Relaxed structures: GaAs0.0625Sb0.9375/In0.25Al0.75As on In0.8125Ga0.1875As0.3125P0.6875(110)

Each layer is strained to the substrate's lattice, and an alloy is one quasirandom cell.

Bulk In0.25Al0.75As, strained in its (110) plane (12 Al, 16 As and 4 In atoms), relaxed in r2SCAN+rVV10:
32
Lattice="8.2929 0 0 0 11.728 0 0 0 8.0753" pbc="T T T"
As 2.075 4.497 0.916
As 6.219 4.474 0.903
As 2.174 10.246 0.906
Al 4.161 5.878 0.962
Al 8.278 5.881 0.965
As 6.119 10.159 1.001
Al 4.164 11.691 0.959
In 8.274 11.682 0.954
As 4.148 1.299 3.025
In 2.095 2.942 3.04
In 6.199 2.941 3.041
As 4.245 7.232 3.037
As 8.194 7.257 3.029
Al 6.204 8.757 3.048
As 0 1.386 3.122
In 2.087 8.753 3.052
As 2.082 4.518 5.139
Al 4.16 5.876 5.088
Al 8.278 5.884 5.091
As 6.22 10.248 5.064
Al 4.16 11.694 5.095
Al 8.277 11.7 5.103
As 6.21 4.495 5.154
As 2.07 10.335 5.158
As 8.286 1.588 6.971
Al 2.089 8.769 7.048
As 4.159 1.501 7.065
Al 6.207 2.95 7.052
Al 2.089 2.961 7.051
As 0.001 7.385 7.066
As 4.145 7.362 7.051
Al 6.204 8.764 7.051

A superlattice of the two layers (24 Al, 34 As, 32 Ga, 8 In and 30 Sb atoms), relaxed in r2SCAN:
128
Lattice="8.2929 0 0 0 11.728 0 0 0 33.7598" pbc="T T T"
Ga 4.144 0.122 0.995
Ga 4.144 5.928 1.039
Ga 0.003 5.962 0.994
Sb 2.055 4.369 1.085
Sb 6.238 4.379 1.101
Sb 2.054 10.316 1.109
Sb 6.239 10.319 1.072
Ga 0.001 0.195 1.152
Sb 4.148 1.502 3.238
Sb 0.002 7.364 3.227
Sb 4.147 7.358 3.244
As 0 1.517 3.266
Ga 1.982 2.957 3.298
Ga 6.312 2.958 3.304
Ga 2.078 8.903 3.299
Ga 6.217 8.904 3.271
Ga 8.291 0.171 5.355
Ga 4.147 5.942 5.443
Ga 0 5.97 5.449
Ga 4.148 0.099 5.452
Sb 2.057 4.416 5.476
Sb 6.236 4.416 5.479
Sb 2.055 10.327 5.479
Sb 6.238 10.321 5.466
Sb 4.148 1.508 7.669
Sb 8.292 1.493 7.657
Ga 2.064 3.032 7.691
Ga 6.23 3.034 7.691
Sb 0.001 7.367 7.668
Sb 4.147 7.375 7.661
Ga 2.058 8.918 7.69
Ga 6.236 8.919 7.69
Ga 4.149 0.097 9.879
Ga 8.291 0.169 9.948
Sb 2.057 4.416 9.909
Sb 6.236 4.417 9.904
Ga 4.147 5.943 9.876
Ga 0 5.971 9.883
Sb 2.055 10.327 9.902
Sb 6.239 10.32 9.916
As 8.292 1.509 12.032
Sb 4.148 1.503 12.086
Ga 1.977 2.942 12.089
Ga 6.316 2.944 12.08
Sb 0.002 7.373 12.097
Sb 4.146 7.381 12.059
Ga 2.073 8.91 12.095
Ga 6.221 8.909 12.126
Ga -0.001 0.196 14.124
Ga 4.143 5.915 14.21
Ga 4.146 0.127 14.311
Sb 2.059 4.39 14.286
Sb 6.235 4.405 14.263
Ga 0.004 5.961 14.301
Sb 2.055 10.341 14.282
Sb 6.238 10.339 14.327
Sb 8.29 1.558 16.38
Sb 4.146 7.302 16.439
Ga 6.203 3.075 16.52
Sb 0.002 7.347 16.524
Ga 2.088 8.883 16.476
Ga 6.206 8.878 16.535
Sb 4.155 1.482 16.564
Ga 2.093 3.072 16.563
As 6.218 4.445 18.546
As 2.172 10.195 18.525
As 2.075 4.478 18.579
Al 4.164 5.811 18.65
In 8.266 11.596 18.586
Al 8.276 5.802 18.68
As 6.12 10.096 18.666
Al 4.17 11.586 18.676
As 4.146 1.238 20.696
In 2.091 2.866 20.662
In 6.201 2.865 20.655
As 4.244 7.176 20.702
As 8.193 7.199 20.706
In 2.084 8.683 20.661
Al 6.204 8.681 20.695
As -0.001 1.315 20.751
Al 4.159 5.803 22.741
Al 8.278 5.811 22.747
As 6.22 10.186 22.698
Al 8.279 11.634 22.741
As 2.08 4.445 22.769
As 6.21 4.421 22.779
As 2.069 10.265 22.779
Al 4.158 11.624 22.75
As 8.286 1.514 24.622
As 4.157 1.436 24.707
Al 2.086 2.891 24.683
Al 6.208 2.878 24.682
As 0.001 7.319 24.708
As 4.145 7.296 24.697
Al 2.086 8.704 24.678
Al 6.206 8.698 24.681
As 2.073 4.429 26.619
As 6.22 4.404 26.609
As 2.172 10.18 26.614
Al 4.161 5.806 26.678
Al 8.278 5.81 26.672
As 6.118 10.096 26.701
Al 4.163 11.624 26.667
In 8.274 11.624 26.703
As 4.147 1.238 28.724
In 2.096 2.882 28.748
As 8.193 7.187 28.727
Al 6.201 8.678 28.73
In 6.197 2.882 28.756
As 4.247 7.152 28.758
In 2.09 8.675 28.754
As 0 1.326 28.889
As 6.217 10.177 30.722
As 2.078 4.464 30.85
Al 4.162 5.818 30.83
Al 8.276 5.813 30.784
Al 4.162 11.609 30.774
As 6.214 4.434 30.878
As 2.077 10.263 30.855
Al 8.277 11.603 30.856
As 4.151 1.461 32.68
Al 2.068 2.833 32.69
Al 6.225 2.828 32.723
As 0 7.345 32.718
Al 6.227 8.717 32.705
As 8.289 1.451 32.772
As 4.147 7.348 32.772
Al 2.066 8.717 32.752
